Relaxed surfaces of Na7VO6 (Pna21)

Miller indices refer to the conventional cell with roughly a = 13.2 Å, b = 6.4 Å, c = 9.3 Å. A slab's termination, or an adsorbate's site, needn't be the most stable one. Unless it was free, the lattice is the bulk crystal's, which may come from another functional.

A (100) slab (28 Na, 24 O and 4 V atoms), relaxed in r2SCAN with the first 22 atoms held:
56
Lattice="6.5366 0 0 0 9.2931 0 0 0 27.4187" pbc="T T F"
Na 3.28 1.074 12.031
V 4.748 6.951 11.971
O 6.165 7.879 12.018
O 3.397 8.024 12.011
O 1.445 4.583 12.055
Na 0.863 2.491 12.339
O 5.161 2.194 12.413
Na 1.551 6.784 12.655
Na 3.48 3.945 12.947
O 4.681 5.938 13.382
Na 6.278 0.258 13.531
Na 0.258 4.905 13.888
O 1.856 1.292 14.036
Na 3.056 8.592 14.471
Na 4.986 2.137 14.763
O 1.375 6.84 15.006
Na 5.674 7.137 15.08
V 1.789 2.304 15.447
O 0.372 3.232 15.401
O 3.14 3.377 15.407
Na 3.257 5.72 15.388
O 5.091 9.229 15.363
Na 0.645 8.509 7.602
O 2.081 0.912 7.81
Na 1.292 4.74 7.825
Na 4.579 1.571 8.095
Na 4.065 6.861 8.29
O 1.838 6.735 8.593
O 0.121 2.84 8.679
O 2.869 3.286 8.843
O 5.204 8.751 8.779
V 1.657 2.083 8.957
Na 2.892 8.651 9.627
Na 0.053 7.173 9.819
Na 2.59 5.117 10.236
O 1.645 1.264 10.495
Na 5.908 0.624 10.623
O 4.737 5.973 10.554
Na 5.893 3.946 10.827
Na 0.643 8.593 16.591
Na 0.628 5.271 16.796
O 1.8 1.326 16.865
O 4.892 5.911 16.923
Na 3.947 0.47 17.182
Na 6.483 2.526 17.6
Na 3.644 4.005 17.791
V 4.88 6.73 18.461
O 1.333 4.105 18.639
O 3.668 7.933 18.576
O 6.415 7.487 18.74
O 4.698 2.089 18.826
Na 2.471 2.214 19.129
Na 1.958 6.218 19.324
Na 5.245 0.094 19.593
O 4.456 5.558 19.608
Na 5.891 3.863 19.817

A (100) slab (28 Na, 24 O and 4 V atoms), relaxed in r2SCAN with the first 24 atoms held:
56
Lattice="6.5366 0 0 0 9.2931 0 0 0 28.2772" pbc="T T F"
Na 3.056 8.592 11.661
Na 4.986 2.137 11.954
O 1.375 6.84 12.196
Na 5.674 7.137 12.27
V 1.789 2.304 12.637
O 0.372 3.232 12.591
O 3.14 3.377 12.597
Na 3.257 5.72 12.578
O 5.091 9.229 12.553
Na 0.701 8.628 13.54
Na 0.765 5.168 13.888
O 1.816 1.312 14.055
O 5.084 5.959 14.222
Na 4.034 0.521 14.389
Na 3.97 3.981 14.737
V 5.057 6.951 15.64
Na 6.525 1.074 15.699
O 1.823 4.583 15.724
O 3.64 7.879 15.686
O 6.408 8.024 15.68
Na 2.406 2.491 16.007
O 4.644 2.194 16.082
Na 1.717 6.784 16.324
Na 6.325 3.945 16.616
Na 2.428 5.673 7.513
O 4.597 5.914 7.821
Na 5.875 4.134 8.174
Na 4.323 0.631 9.027
O 1.418 4.532 9.042
V 4.618 6.928 9.196
O 3.202 7.9 9.203
O 5.959 7.984 9.21
Na 0.98 2.375 9.423
O 5.287 2.496 9.655
Na 1.358 6.738 9.946
Na 3.448 3.923 10.072
O 4.637 5.93 10.622
Na 6.483 0.151 10.828
Na 6.516 4.55 10.856
O 1.867 1.295 11.232
O 5.136 5.942 17.045
Na 3.214 4.798 17.45
Na 3.248 9.197 17.421
O 1.369 1.283 17.655
Na 0.179 8.57 18.205
Na 4.626 2.091 18.331
O 2.018 7.143 18.623
Na 4.248 7.021 18.854
V 1.35 2.282 19.081
O 2.691 3.337 19.067
O 6.47 3.253 19.074
Na 1.054 5.277 19.25
O 4.686 9.178 19.236
Na 2.607 8.781 20.103
O 1.329 1.267 20.456
Na 5.696 1.027 20.764

A (010) slab (56 Na, 48 O and 8 V atoms), relaxed in r2SCAN:
112
Lattice="9.2931 0 0 0 12.9564 0 0 0 27.8701" pbc="T T F"
O 3.306 8.46 7.631
O 3.291 1.82 7.713
Na 4.978 0.369 7.764
Na 2.927 10.832 7.805
Na 8.717 7.905 7.885
Na 5.019 7.034 8.01
Na 8.818 1.929 8.115
Na 5.217 3.077 8.253
Na 2.48 4.889 8.617
O 1.269 6.824 8.738
O 6.816 1.386 8.764
O 1.092 9.602 8.822
V 2.205 8.271 8.901
O 4.697 11.484 8.883
O 1.303 0.3 9.099
V 2.343 1.67 9.111
O 4.656 5.021 9.123
O 6.899 7.829 9.116
Na 6.825 12.063 9.075
O 1.278 3.025 9.195
Na 6.786 5.567 9.415
Na 5.172 9.429 9.594
Na 8.575 9.228 10.214
O 3.122 8.288 10.351
Na 1.23 11.312 10.445
O 3.405 1.642 10.493
Na 8.779 0.737 10.64
Na 5.751 1.651 10.717
O 8.111 11.386 10.828
Na 3.949 12.235 10.839
Na 0.444 6.254 10.861
Na 4.111 6.335 10.877
O 7.953 4.815 11.116
Na 3.841 3.786 11.25
Na 0.602 3.524 11.361
Na 7.011 7.735 11.402
O 6.033 9.835 12.013
O 2.316 5.272 12.055
O 9.132 8.092 12.083
V 6.984 11.267 12.138
O 5.973 12.679 12.094
Na 2.021 7.612 12.275
Na 2.197 1.058 12.386
O 5.955 3.31 12.454
V 6.961 4.718 12.492
O 2.174 11.658 12.491
O 0.023 1.748 12.589
O 5.925 6.112 12.555
Na 3.986 10.286 13.048
Na 7.198 1.438 13.143
Na 0.486 9.979 13.115
O 7.89 11.279 13.571
Na 0.309 12.78 13.667
Na 3.921 5.77 13.811
Na 1.143 4.672 13.89
O 7.999 4.73 13.868
O 3.353 8.227 14.002
Na 5.789 8.285 13.98
Na 8.567 7.186 14.059
Na 4.956 0.177 14.203
O 3.244 1.677 14.299
Na 2.551 11.519 14.727
Na 8.633 2.671 14.823
Na 5.132 2.977 14.756
O 1.278 6.845 15.315
O 4.669 11.209 15.281
O 6.82 1.299 15.379
V 2.314 8.239 15.378
O 1.308 9.646 15.416
Na 6.844 11.898 15.484
Na 6.667 5.344 15.595
V 2.337 1.689 15.732
O 1.327 0.278 15.776
O 4.486 4.865 15.787
O 6.963 7.684 15.815
O 1.387 3.122 15.857
Na 2.365 5.221 16.468
Na 5.249 9.433 16.509
Na 8.487 9.17 16.62
O 3.307 8.141 16.754
Na 8.595 0.721 17.031
O 3.464 1.57 17.042
Na 8.757 6.621 16.993
Na 5.091 6.702 17.009
Na 1.105 11.305 17.153
Na 4.132 12.22 17.23
Na 5.876 1.644 17.425
O 8.052 11.314 17.377
O 7.769 4.668 17.519
Na 3.928 3.729 17.656
Na 0.526 3.527 18.276
Na 2.14 7.39 18.455
O 0.009 7.936 18.748
O 5.924 9.932 18.675
Na 2.179 0.893 18.795
O 2.252 5.128 18.755
V 6.989 11.286 18.76
O 5.949 12.657 18.771
O 0.051 1.472 18.987
O 5.739 3.355 19.048
V 6.852 4.685 18.969
O 5.915 6.132 19.132
O 2.169 11.57 19.106
Na 7.126 8.067 19.253
Na 0.571 9.879 19.617
Na 4.171 11.027 19.755
Na 0.373 5.923 19.86
Na 4.071 5.051 19.985
Na 7.574 2.124 20.065
Na 0.331 12.588 20.106
O 7.952 4.496 20.239
O 7.937 11.137 20.157

A (001) slab (56 Na, 48 O and 8 V atoms), relaxed in r2SCAN with the first 60 atoms held:
112
Lattice="6.5366 0 0 0 12.9564 0 0 0 33.442" pbc="T T F"
Na 3.48 0.762 12.057
Na 5.835 2.64 12.092
Na 6.325 7.24 12.057
Na 3.97 9.119 12.092
O 1.445 1.654 12.694
O 1.823 8.132 12.694
Na 3.01 6.299 13.016
Na 0.258 12.778 13.016
Na 2.503 3.49 13.279
Na 0.765 9.968 13.279
Na 0.012 4.8 13.831
Na 3.257 11.278 13.831
O 4.681 0.327 14.049
O 5.124 6.805 14.049
O 4.721 3.155 14.07
O 5.084 9.633 14.07
Na 1.551 1.054 14.895
Na 1.717 7.532 14.895
O 1.893 5.182 14.952
O 1.375 11.66 14.952
V 4.748 1.738 15.062
V 5.057 8.216 15.062
Na 4.131 5.108 15.248
Na 5.674 11.586 15.248
O 6.165 1.692 15.99
O 3.64 8.17 15.99
O 3.397 1.698 16.135
O 6.408 8.176 16.135
Na 2.567 3.838 16.739
Na 0.212 5.716 16.703
Na 0.701 10.316 16.739
Na 3.056 12.194 16.703
O 4.713 4.824 17.34
O 5.091 11.302 17.34
Na 6.278 0.179 17.662
Na 3.527 6.657 17.662
Na 5.771 2.989 17.925
Na 4.034 9.467 17.925
Na 3.28 1.679 18.478
Na 6.525 8.157 18.478
O 1.452 3.323 18.716
O 1.413 6.151 18.696
O 1.816 9.801 18.716
O 1.856 12.629 18.696
Na 4.819 5.424 19.542
Na 4.986 11.902 19.542
O 5.161 1.296 19.598
O 4.644 7.774 19.598
V 1.479 4.74 19.709
V 1.789 11.218 19.709
Na 0.863 1.37 19.895
Na 2.406 7.849 19.895
O 2.897 4.786 20.637
O 0.372 11.265 20.637
O 0.129 4.78 20.782
O 3.14 11.258 20.782
Na 3.48 0.762 21.35
Na 6.325 7.24 21.35
Na 5.835 2.64 21.385
Na 3.97 9.119 21.385
Na 2.509 4.966 7.81
Na 0.759 11.444 7.81
Na 4.112 0.062 8.471
O 4.509 4.644 8.466
Na 5.692 6.54 8.471
O 5.296 11.123 8.466
Na 5.844 2.953 8.575
Na 3.961 9.431 8.575
O 1.318 3.423 9.42
O 1.231 6.167 9.406
O 1.951 9.901 9.42
O 2.037 12.645 9.406
Na 3.535 3.041 9.88
Na 6.27 9.519 9.88
O 5.041 1.421 10.253
O 4.764 7.9 10.253
V 1.244 4.804 10.445
V 2.024 11.282 10.445
Na 0.882 1.352 10.451
Na 4.53 5.637 10.466
Na 2.386 7.83 10.451
Na 5.275 12.115 10.466
O 2.688 4.79 11.368
O 0.58 11.268 11.368
O 6.424 4.837 11.499
O 3.38 11.315 11.499
O 1.484 1.586 21.985
O 1.784 8.065 21.985
Na 3.063 6.288 22.381
Na 0.206 12.766 22.381
Na 2.564 3.436 22.585
Na 0.704 9.914 22.585
Na 6.492 4.961 23.107
Na 3.312 11.439 23.107
O 4.87 3.323 23.301
O 4.935 9.801 23.301
O 4.684 0.437 23.424
O 5.121 6.916 23.424
O 1.94 5.078 24.071
O 1.328 11.556 24.071
Na 1.756 0.814 24.325
Na 1.512 7.292 24.325
V 4.832 1.931 24.351
V 4.973 8.409 24.351
Na 4.018 5.082 24.777
Na 5.787 11.56 24.777
O 6.268 1.891 25.251
O 3.432 2.165 25.288
O 3.537 8.369 25.251
O 6.373 8.643 25.288
Na 1.454 3.408 25.492
Na 1.814 9.887 25.492

A (201) slab (56 Na, 48 O and 8 V atoms), relaxed in r2SCAN with the first 44 atoms held:
112
Lattice="6.5366 0 0 0 22.6565 0 0 0 25.5455" pbc="T T F"
V 1.479 4.816 10.916
V 1.789 16.144 10.916
Na 3.01 7.84 11.124
Na 0.258 19.168 11.124
Na 1.717 10.087 11.188
Na 1.551 21.415 11.188
O 6.165 0.022 11.291
Na 5.771 2.351 11.334
O 5.124 8.977 11.301
O 3.64 11.35 11.291
Na 4.034 13.679 11.334
O 4.681 20.306 11.301
O 3.397 0.144 11.369
O 2.897 5.603 11.409
O 6.408 11.472 11.369
O 0.372 16.931 11.409
O 1.452 3.191 11.512
O 0.129 5.719 11.497
O 1.816 14.519 11.512
O 3.14 17.047 11.497
Na 3.28 2.055 12.724
Na 6.525 13.383 12.724
Na 0.012 7.652 12.821
Na 3.257 18.98 12.821
O 1.893 8.789 13.148
O 1.375 20.118 13.148
Na 4.131 8.99 13.379
Na 5.674 20.319 13.379
Na 6.278 0.528 13.488
Na 3.527 11.857 13.488
Na 5.835 4.99 13.598
Na 2.503 6.449 13.58
Na 3.97 16.319 13.598
Na 0.765 17.777 13.58
O 5.161 2.755 13.679
Na 0.212 10.532 13.711
O 4.644 14.084 13.679
Na 3.056 21.86 13.711
Na 0.863 3.041 13.787
Na 2.406 14.37 13.787
O 4.721 6.907 14.307
O 5.084 18.235 14.307
O 1.856 1.087 14.494
O 1.413 12.415 14.494
Na 4.472 1.182 7.88
Na 5.332 12.51 7.88
O 2.283 1.514 7.992
Na 3.087 3.636 7.964
Na 5.931 4.956 8.047
O 0.986 12.842 7.992
Na 0.181 14.965 7.964
Na 3.874 16.284 8.047
Na 1.037 10.599 8.347
Na 2.232 21.927 8.347
Na 3.959 8.808 8.395
Na 5.846 20.137 8.395
Na 2.476 6.675 8.541
Na 0.792 18.003 8.541
O 4.68 6.655 8.566
O 5.125 17.983 8.566
Na 0.515 2.395 8.869
Na 2.753 13.723 8.869
O 5.191 10.583 9.02
O 4.614 21.912 9.02
O 4.954 3.072 9.193
O 1.431 4.738 9.173
O 4.851 14.4 9.193
O 1.837 16.067 9.173
O 1.87 8.706 9.301
O 1.398 20.035 9.301
Na 6.359 7.758 9.676
Na 3.446 19.086 9.676
Na 3.018 1.953 10.037
Na 0.25 13.281 10.037
Na 4.746 5.153 10.312
Na 5.059 16.482 10.312
V 5.067 10.599 10.736
V 4.738 21.927 10.736
O 1.386 4.946 14.761
O 4.765 10.547 14.787
O 1.883 16.274 14.761
O 5.04 21.875 14.787
Na 3.424 3.892 15.103
Na 6.381 15.22 15.103
Na 4.94 1.313 15.623
Na 2.763 9.665 15.616
Na 4.865 12.641 15.623
Na 0.505 20.993 15.616
V 4.715 6.84 16.056
V 5.09 18.168 16.056
V 1.821 1.185 16.242
Na 1.448 6.684 16.189
V 1.447 12.513 16.242
Na 1.821 18.012 16.189
Na 0.084 4.025 16.301
Na 3.184 15.354 16.301
O 4.683 5.162 16.57
O 3.351 7.675 16.586
Na 5.839 9.805 16.612
O 5.122 16.491 16.57
O 6.454 19.003 16.586
Na 3.965 21.133 16.612
O 0.338 1.874 16.72
O 3.133 2.206 16.735
O 6.085 7.592 16.681
O 2.93 13.202 16.72
O 0.135 13.534 16.735
O 3.72 18.92 16.681
O 1.259 10.937 16.803
O 2.01 22.265 16.803
Na 3.876 3.742 18.028
Na 5.929 15.071 18.028
